Relaxed crystal structures

MnCr2O8 (C2/m), relaxed in r2SCAN+rVV10:
{"group": "C2/m", "cell": {"a": 8.46, "b": 5.357, "c": 5.945, "beta": 89.55}, "sites": [["Mn", "2a", 0, 0, 0], ["Cr", "4i", 0.3577, 0, 0.2501], ["O", "4i", 0.2171, 0, 0.0575], ["O", "4i", 0.2885, 0, 0.4939], ["O", "8j", 0.0296, 0.2438, 0.7805]]}
